Relaxed structures: F-43m ZnSe(100) on F-43m GaAs(100)

2 cells of ZnSe(100) on 2 of GaAs(100), with [001] along [001]; the film is strained by +0.1% and +0.1% in the plane and +0.0% along its normal. The learned potential PET-MAD placed the film on the substrate, for up to three pairs of terminations. DFT then relaxed up to 6 Å on each side of the interface, with the rest of the substrate held and the rest of the film rigid, and the same atoms of each slab alone.

The interface (16 As, 16 Ga, 14 Se and 14 Zn atoms), relaxed in r2SCAN+rVV10:
60
Lattice="3.9949 3.9949 0 -3.9949 3.9949 0 0 0 53.76" pbc="T T F"
Ga -3.994 3.994 6.931
As -0.006 2.286 7.026
As -0.003 5.702 7.026
Ga 1.994 1.995 8.533
Ga 1.993 5.991 8.533
As -2 3.992 9.981
As 1.999 3.991 9.98
Ga 0 0 11.388
Ga 0 3.995 11.388
As 0 1.998 12.801
As 0 5.992 12.801
Ga -1.997 1.997 14.213
Ga 1.998 1.998 14.213
As -1.998 3.995 15.626
As 1.997 3.995 15.626
Ga 0 0 17.038
Ga 0 3.995 17.038
As 0 1.998 18.451
As 0 5.992 18.451
Ga -1.997 1.997 19.863
Ga 1.998 1.998 19.863
As -1.998 3.995 21.275
As 1.997 3.995 21.275
Ga 0 0.001 22.68
Ga 0 3.997 22.69
As -0.001 1.992 24.094
As -0.002 6.002 24.095
Ga -1.999 2 25.504
Ga 1.996 2 25.504
As -2.029 3.998 26.917
As 2.023 3.998 26.917
Ga -0.003 3.999 28.198
Zn -0.003 0.003 28.276
Se -0.004 2.03 29.735
Se -0.004 5.967 29.735
Zn -2.001 2.001 31.139
Zn 1.993 2.001 31.139
Se -2.012 3.999 32.548
Se 2.002 3.999 32.549
Zn -0.005 3.998 33.949
Zn 3.99 3.998 33.961
Se -0.005 2.001 35.363
Se -0.005 5.996 35.363
Zn 1.992 2.001 36.774
Zn 1.992 5.996 36.774
Se -2.003 3.999 38.185
Se 1.992 3.998 38.185
Zn -0.005 3.999 39.596
Zn 3.99 3.999 39.596
Se -0.005 2.001 41.007
Se -0.005 5.996 41.007
Zn 1.992 2.001 42.418
Zn 1.992 5.996 42.418
Se -2.004 4.009 43.827
Se 1.992 3.987 43.83
Zn -0.007 4 45.255
Zn 3.99 3.999 45.257
Se -0.243 2.003 46.718
Se 0.237 5.996 46.718
Zn -2 5.987 46.837

The strained slab of F-43m ZnSe(100) alone (14 Se and 14 Zn atoms), relaxed in r2SCAN+rVV10:
28
Lattice="3.9949 3.9949 0 -3.9949 3.9949 0 0 0 30.72" pbc="T T F"
Zn -0.006 0.008 6.71
Se -0.006 2.245 6.832
Se -0.004 5.76 6.832
Zn 1.992 2 8.291
Zn 1.993 5.996 8.293
Se -2.019 3.998 9.721
Se 2.009 3.997 9.722
Zn -0.004 0.004 11.138
Zn -0.004 3.999 11.118
Se -0.007 2.001 12.536
Se -0.007 5.996 12.536
Zn 1.99 2.001 13.946
Zn 1.99 5.995 13.946
Se -2.005 3.998 15.357
Se 1.99 3.998 15.357
Zn -0.007 3.998 16.768
Zn 3.988 3.998 16.768
Se -0.007 2.001 18.179
Se -0.007 5.996 18.179
Zn 1.99 2.001 19.59
Zn 1.99 5.995 19.59
Se -2.006 4.009 20.999
Se 1.99 3.987 21.002
Zn -0.009 3.999 22.427
Zn 3.988 3.999 22.43
Se -0.245 2.003 23.89
Se 0.235 5.995 23.89
Zn -2.002 5.987 24.01

The interface (16 As, 16 Ga, 14 Se and 14 Zn atoms), relaxed in r2SCAN+rVV10:
60
Lattice="3.9949 3.9949 0 -3.9949 3.9949 0 0 0 56" pbc="T T F"
As 0.002 5.972 6.558
Ga -1.498 5.989 8.344
Ga 1.494 5.989 8.35
As -1.999 3.994 9.67
As 1.998 3.991 9.671
Ga 0 0.022 11.103
Ga -0.001 3.974 11.102
As 0 1.998 12.518
As 0 5.992 12.518
Ga -1.997 1.997 13.93
Ga 1.998 1.998 13.93
As -1.998 3.995 15.343
As 1.997 3.995 15.343
Ga 0 0 16.755
Ga 0 3.995 16.755
As 0 1.998 18.168
As 0 5.992 18.168
Ga -1.997 1.997 19.58
Ga 1.998 1.998 19.58
As -1.998 3.995 20.993
As 1.997 3.995 20.993
Ga 0 0 22.405
Ga 0 3.995 22.405
As -0.002 1.997 23.813
As -0.001 5.993 23.816
Ga -1.998 2 25.225
Ga 1.995 2 25.225
As -2.001 3.997 26.635
As 1.995 3.997 26.635
Ga -0.003 0.081 28.04
Ga -0.003 3.923 28.04
Se -0.004 5.997 29.444
As -0.004 2.002 29.498
Zn -1.959 2.001 30.876
Zn 1.951 2.001 30.876
Se -2.002 3.998 32.292
Se 1.993 3.999 32.293
Zn -0.005 0.007 33.702
Zn -0.005 3.993 33.702
Se -0.005 2 35.111
Se -0.005 5.995 35.105
Zn 1.993 1.998 36.515
Zn 1.993 5.993 36.515
Se -2.002 3.996 37.926
Se 1.993 3.996 37.926
Zn -0.005 3.996 39.337
Zn 3.99 3.996 39.337
Se -0.005 1.998 40.748
Se -0.005 5.993 40.748
Zn 1.993 1.998 42.159
Zn 1.993 5.993 42.159
Se -2.002 3.996 43.569
Se 1.993 3.996 43.569
Zn 0.016 3.996 44.973
Zn 3.969 3.997 44.976
Se -0.003 2.001 46.403
Se 0 5.992 46.401
Zn -1.998 2.495 47.723
Zn -1.995 5.499 47.717
Se -2.017 4 49.446

The strained slab of F-43m ZnSe(100) alone (14 Se and 14 Zn atoms), relaxed in r2SCAN+rVV10:
28
Lattice="3.9949 3.9949 0 -3.9949 3.9949 0 0 0 33.6" pbc="T T F"
Se -0.002 5.975 6.693
Zn -1.505 5.996 8.418
Zn 1.494 5.999 8.423
Se -2.005 3.999 9.738
Se 1.994 3.996 9.736
Zn -0.006 0.027 11.167
Zn -0.005 3.966 11.162
Se -0.007 1.997 12.584
Se -0.006 5.991 12.556
Zn 1.991 1.996 13.977
Zn 1.991 5.991 13.977
Se -2.004 3.994 15.387
Se 1.991 3.994 15.387
Zn -0.006 3.994 16.798
Zn 3.989 3.994 16.798
Se -0.006 1.996 18.209
Se -0.006 5.991 18.209
Zn 1.991 1.996 19.62
Zn 1.991 5.991 19.62
Se -2.004 3.994 21.031
Se 1.991 3.994 21.031
Zn 0.015 3.994 22.434
Zn 3.968 3.995 22.437
Se -0.004 1.999 23.865
Se -0.001 5.99 23.863
Zn -1.999 2.493 25.184
Zn -1.996 5.497 25.178
Se -2.018 3.998 26.907

The interface (16 As, 16 Ga, 14 Se and 14 Zn atoms), relaxed in r2SCAN+rVV10:
60
Lattice="3.9949 3.9949 0 -3.9949 3.9949 0 0 0 56" pbc="T T F"
Ga -3.994 3.994 6.842
As -0.006 2.286 6.937
As -0.003 5.702 6.937
Ga 1.994 1.995 8.444
Ga 1.993 5.991 8.444
As -2 3.992 9.892
As 1.999 3.991 9.891
Ga 0 0 11.3
Ga 0 3.995 11.3
As 0 1.998 12.712
As 0 5.992 12.712
Ga -1.997 1.997 14.124
Ga 1.998 1.998 14.124
As -1.998 3.995 15.537
As 1.997 3.995 15.537
Ga 0 0 16.949
Ga 0 3.995 16.949
As 0 1.998 18.362
As 0 5.992 18.362
Ga -1.997 1.997 19.774
Ga 1.998 1.998 19.774
As -1.998 3.995 21.186
As 1.997 3.995 21.186
Ga 0.002 7.987 22.539
Ga -0.001 3.994 22.664
As -0.012 1.897 24.015
As 0.008 6.087 24.02
Ga -2 5.969 25.435
Ga 1.996 5.985 25.481
As -1.278 4 26.759
As 1.253 3.954 26.77
Ga 0.018 4.059 28.992
Se 0.208 6.585 29.097
Zn -1.693 2.913 30.4
Zn 2.586 2.878 30.789
Se -1.882 4.851 32.009
Se 2.216 4.945 31.955
Zn 0.17 4.878 33.344
Zn 0.155 0.906 33.449
Se 0.188 2.917 34.81
Se 0.184 6.866 34.8
Zn -1.811 2.894 36.211
Zn 2.184 2.894 36.211
Se -1.811 4.891 37.622
Se 2.184 4.891 37.622
Zn 0.186 0.896 39.032
Zn 0.186 4.891 39.032
Se 0.186 2.894 40.443
Se 0.186 6.889 40.443
Zn -1.811 2.894 41.854
Zn 2.184 2.894 41.854
Se -1.811 4.891 43.265
Se 2.184 4.891 43.265
Zn 0.165 0.898 44.671
Zn 0.207 4.891 44.668
Se 0.188 2.896 46.099
Se 0.191 6.888 46.097
Zn 2.191 2.4 47.412
Zn -1.807 3.391 47.418
Se -1.826 4.896 49.141
